Relaxed surfaces of N10Zr10O (P3m1)

Miller indices refer to the conventional cell with roughly a = 3.3 Å, c = 27.7 Å. A slab's termination, or an adsorbate's site, needn't be the most stable one. Unless it was free, the lattice is the bulk crystal's, which may come from another functional.

A (0001) slab (10 N, 1 O and 10 Zr atoms), relaxed in r2SCAN with the first 13 atoms held:
21
Lattice="3.2544 0 0 -1.6272 2.8184 0 0 0 40.9212" pbc="T T F"
N 0 1.879 12.369
Zr 1.627 0.939 13.778
N 0 1.879 15.207
Zr 0 0 16.49
N 1.627 0.939 17.728
Zr 0 1.879 19.143
N 1.627 0.939 20.564
Zr 0 0 21.848
N 0 1.879 23.087
Zr 1.627 0.939 24.5
N 0 1.879 25.924
Zr 0 0 27.21
N 1.627 0.939 28.443
N 0 0 7.479
Zr 0 1.879 8.223
N 1.627 0.939 9.907
Zr 0 0 11.108
Zr 0 1.879 29.87
N 1.627 0.939 31.313
Zr 0 0 32.566
O 0 1.879 33.526

A (10-10) slab (40 N, 4 O and 40 Zr atoms), relaxed in r2SCAN with the first 34 atoms held:
84
Lattice="3.2544 0 0 0 27.813 0 0 0 28.1526" pbc="T T F"
N 1.627 2.442 12.197
Zr 1.627 6.338 12.197
N 1.627 10.288 12.197
N 1.627 13.125 12.197
Zr 1.627 17.061 12.197
N 1.627 21.003 12.197
N 1.627 23.86 12.197
N 0 0.06 13.137
Zr 0 3.701 13.137
Zr 0 9.051 13.137
Zr 0 14.408 13.137
Zr 0 19.771 13.137
Zr 0 25.16 13.137
Zr 1.627 0.824 14.076
N 1.627 4.93 14.076
N 1.627 7.767 14.076
Zr 1.627 11.703 14.076
N 1.627 15.647 14.076
N 1.627 18.484 14.076
Zr 1.627 22.411 14.076
O 1.627 25.982 14.076
N 0 2.442 15.016
Zr 0 6.338 15.016
N 0 10.288 15.016
N 0 13.125 15.016
Zr 0 17.061 15.016
N 0 21.003 15.016
N 0 23.86 15.016
N 1.627 0.06 15.955
Zr 1.627 3.701 15.955
Zr 1.627 9.051 15.955
Zr 1.627 14.408 15.955
Zr 1.627 19.771 15.955
Zr 1.627 25.16 15.955
N 0 0.586 7.128
Zr 1.627 0.98 8.136
Zr 1.627 11.702 8.738
Zr 1.627 22.459 8.734
N 0 10.282 9.424
N 0 13.131 9.43
N 0 21.048 9.416
N 0 23.941 9.392
N 0 2.337 9.592
N 1.627 27.533 9.947
Zr 1.627 25.241 10.202
Zr 1.627 3.467 10.437
Zr 1.627 9.094 10.419
Zr 1.627 14.325 10.422
Zr 1.627 19.86 10.411
Zr 0 0.48 11.042
N 0 4.872 11.31
N 0 7.788 11.304
Zr 0 11.705 11.316
N 0 15.632 11.284
N 0 18.535 11.306
Zr 0 22.465 11.314
O 0 26.027 11.292
Zr 0 1.022 16.808
N 0 4.933 16.902
N 0 7.765 16.887
Zr 0 11.7 16.947
N 0 15.647 16.896
N 0 18.478 16.889
Zr 0 22.351 16.901
O 0 26.023 17.161
N 1.627 23.754 17.685
N 1.627 2.382 17.824
Zr 1.627 6.336 17.78
N 1.627 10.27 17.83
N 1.627 13.152 17.802
Zr 1.627 17.053 17.776
N 1.627 20.945 17.822
Zr 0 3.731 18.68
Zr 0 8.959 18.671
Zr 0 14.457 18.68
Zr 0 19.656 18.677
Zr 0 24.935 18.837
N 1.627 4.923 19.681
N 1.627 7.76 19.664
N 1.627 15.632 19.679
N 1.627 18.468 19.671
O 1.627 25.487 19.846
Zr 0 6.333 20.361
Zr 0 17.048 20.365

A (01-11) slab (40 N, 4 O and 40 Zr atoms), relaxed in r2SCAN with the first 37 atoms held:
84
Lattice="3.2544 0 0 -1.6272 27.9555 0 0 0 28.7713" pbc="T T F"
Zr 0 25.601 11.896
N 0 5.284 12.066
N 1.627 13.531 12.175
Zr 0 20.238 12.44
Zr 0 1.199 12.48
N 1.627 10.709 12.461
O 1.627 26.512 12.748
Zr 1.627 6.779 12.859
Zr 0 14.903 12.98
Zr 1.627 22.96 13.108
N 1.627 2.903 13.252
Zr 0 9.573 13.52
N 1.627 19.053 13.504
N 1.627 16.23 13.79
N 0 24.496 13.897
Zr 0 4.251 14.06
Zr 1.627 12.306 14.188
N 0 21.654 14.185
N 0 0.628 14.427
N 1.627 8.391 14.584
Zr 0 17.731 14.582
Zr 1.627 25.885 14.7
N 1.627 5.568 14.871
N 0 13.816 14.979
Zr 1.627 20.522 15.244
Zr 1.627 1.483 15.284
N 0 10.993 15.265
O 0 26.796 15.552
Zr 0 7.063 15.663
Zr 1.627 15.187 15.784
Zr 0 23.244 15.912
N 0 3.187 16.056
Zr 1.627 9.857 16.324
N 0 19.337 16.308
N 0 16.515 16.594
N 1.627 24.78 16.701
Zr 1.627 4.535 16.864
Zr 1.627 22.561 7.779
N 0 24.121 8.253
N 1.627 27.726 8.524
N 0 21.228 8.583
Zr 1.627 11.766 8.874
Zr 1.627 25.567 8.904
N 0 13.256 9.418
Zr 1.627 0.548 9.53
N 0 10.424 9.699
Zr 1.627 20.124 9.702
O 0 26.323 9.969
Zr 1.627 14.545 10.284
Zr 0 22.805 10.339
N 0 2.63 10.521
N 0 18.855 10.706
Zr 1.627 9.345 10.811
N 0 15.946 10.991
N 1.627 24.28 11.059
Zr 1.627 3.791 11.294
Zr 0 12.032 11.441
N 1.627 21.417 11.367
N 1.627 0.355 11.571
Zr 1.627 17.461 11.707
N 0 8.147 11.827
Zr 0 12.6 17.043
N 1.627 21.891 16.959
Zr 1.627 18.009 17.329
N 1.627 0.847 17.375
N 0 8.68 17.378
Zr 0 26.389 17.603
N 0 5.875 17.676
N 1.627 14.129 17.749
Zr 0 2.029 18.002
Zr 0 20.701 17.957
N 1.627 11.271 18.061
Zr 1.627 7.36 18.412
Zr 0 15.515 18.491
O 1.627 26.675 18.712
N 1.627 3.434 18.886
Zr 0 10.05 19.032
N 1.627 19.617 19.064
N 1.627 16.79 19.364
Zr 0 4.86 19.57
Zr 0 18.27 19.899
N 1.627 8.966 20.149
N 1.627 6.153 20.452
Zr 0 7.619 20.98

A (01-12) slab (40 N, 4 O and 40 Zr atoms), relaxed in r2SCAN with the first 46 atoms held:
84
Lattice="3.2544 0 0 0 28.3785 0 0 0 30.1623" pbc="T T F"
Zr 1.627 17.654 12.246
O 1.627 26.77 12.315
N 0 2.767 12.387
Zr 0 12.216 12.389
Zr 0 20.496 12.628
N 1.627 13.796 13.028
Zr 1.627 23.271 13.024
Zr 1.627 4.187 13.058
N 0 8.359 13.171
N 1.627 11.016 13.591
N 0 5.578 13.735
Zr 0 15.241 13.693
N 0 24.878 13.657
N 1.627 0.619 13.781
N 1.627 19.422 13.804
N 0 22.077 14.225
Zr 1.627 26.339 14.32
Zr 1.627 7.145 14.376
N 1.627 16.642 14.368
Zr 0 1.554 14.55
Zr 0 9.99 14.758
Zr 0 18.214 15.008
N 1.627 3.326 15.149
O 0 27.33 15.078
Zr 1.627 12.776 15.151
Zr 1.627 21.056 15.39
Zr 0 4.747 15.82
N 0 14.356 15.79
Zr 0 23.831 15.787
N 1.627 8.919 15.933
N 0 11.576 16.353
N 1.627 25.437 16.42
N 0 1.179 16.543
N 1.627 6.138 16.497
Zr 1.627 15.801 16.456
N 0 19.982 16.567
N 1.627 22.637 16.987
Zr 0 7.705 17.138
N 0 17.201 17.13
Zr 0 26.898 17.082
Zr 1.627 2.114 17.312
Zr 1.627 10.55 17.52
Zr 1.627 18.773 17.77
O 1.627 27.89 17.84
N 0 3.886 17.912
Zr 0 13.336 17.914
Zr 1.627 22.02 7.724
N 0 23.56 8.031
Zr 1.627 24.911 8.694
N 0 20.868 8.752
O 0 26.22 9.071
Zr 1.627 11.706 9.886
Zr 1.627 19.971 9.984
N 0 13.246 10.289
Zr 0 22.733 10.277
N 1.627 24.437 10.703
N 0 0.049 10.909
N 0 10.449 10.85
Zr 1.627 14.616 11.046
N 0 18.883 11.109
Zr 0 26.363 11.145
N 1.627 21.536 11.439
N 0 16.062 11.63
Zr 1.627 0.984 11.77
Zr 1.627 9.48 12.08
Zr 0 21.521 18.065
N 1.627 14.945 18.497
Zr 1.627 5.368 18.552
N 0 9.5 18.681
N 1.627 12.137 19.081
Zr 0 16.393 19.115
N 0 6.755 19.261
N 1.627 20.543 19.296
N 1.627 1.936 19.43
Zr 1.627 8.315 19.844
Zr 0 3.011 19.949
N 1.627 17.75 19.883
Zr 0 11.05 20.185
Zr 0 19.279 20.271
N 1.627 4.567 20.709
Zr 0 5.997 21.259
N 1.627 10.102 21.406
N 1.627 7.351 22.008
Zr 0 8.875 22.389

A (10-11) slab (40 N, 4 O and 40 Zr atoms), relaxed in r2SCAN with the first 43 atoms held:
84
Lattice="3.2544 0 0 1.6272 27.9555 0 0 0 29.7995" pbc="T T F"
N 3.254 7.349 12.016
Zr 1.627 19.386 12.291
N 1.627 1.956 12.414
Zr 3.254 11.264 12.413
Zr 1.627 5.832 12.806
N 3.254 15.189 12.81
Zr 1.627 24.748 12.835
N 3.254 18.011 13.096
N 1.627 27.447 13.108
N 1.627 9.762 13.205
Zr 3.254 3.114 13.475
N 1.627 12.584 13.491
Zr 3.254 21.918 13.492
Zr 1.627 16.5 13.887
O 3.254 25.47 13.852
Zr 3.254 8.436 14.014
Zr 1.627 0.157 14.12
N 1.627 20.423 14.285
N 1.627 4.242 14.534
Zr 3.254 13.767 14.555
N 1.627 23.265 14.573
N 1.627 7.065 14.82
Zr 3.254 19.102 15.095
N 3.254 1.672 15.218
Zr 1.627 10.98 15.217
Zr 3.254 5.548 15.61
N 1.627 14.904 15.614
Zr 3.254 24.464 15.639
N 1.627 17.727 15.9
N 3.254 27.163 15.912
N 3.254 9.478 16.009
Zr 1.627 2.83 16.279
N 3.254 12.3 16.295
Zr 1.627 21.634 16.296
Zr 3.254 16.216 16.691
O 1.627 25.186 16.656
Zr 1.627 8.152 16.819
Zr 1.627 27.828 16.924
N 3.254 20.138 17.089
N 3.254 3.958 17.338
Zr 1.627 13.482 17.359
N 3.254 22.981 17.377
N 3.254 6.781 17.624
N 3.254 0.602 7.293
Zr 1.627 0.877 8.334
N 3.254 2.303 9.785
Zr 1.627 11.523 9.877
N 3.254 27.686 10.18
N 3.254 10.035 10.422
Zr 1.627 3.249 10.747
N 3.254 12.874 10.715
Zr 1.627 22.188 10.955
Zr 3.254 0.412 11.167
Zr 1.627 8.743 11.306
N 3.254 20.697 11.46
N 3.254 4.5 11.811
Zr 1.627 13.965 11.84
N 3.254 23.569 11.798
Zr 1.627 18.806 17.858
N 1.627 1.274 18.001
Zr 3.254 10.688 18.074
Zr 1.627 5.251 18.357
N 3.254 14.621 18.418
Zr 1.627 23.986 18.466
N 3.254 17.441 18.681
N 1.627 9.166 18.808
Zr 3.254 2.555 18.981
N 1.627 12.045 19.074
Zr 3.254 21.284 19.143
Zr 1.627 15.934 19.43
Zr 3.254 7.776 19.518
O 3.254 24.992 19.521
N 1.627 19.808 19.863
N 1.627 3.642 20.091
Zr 3.254 13.255 20.072
N 1.627 22.653 20.124
N 1.627 6.478 20.373
Zr 3.254 18.425 20.58
Zr 3.254 4.982 20.92
N 1.627 14.33 21.18
Zr 3.254 23.893 21.235
N 1.627 17.15 21.456
Zr 3.254 15.675 22.007
O 1.627 24.409 22.248
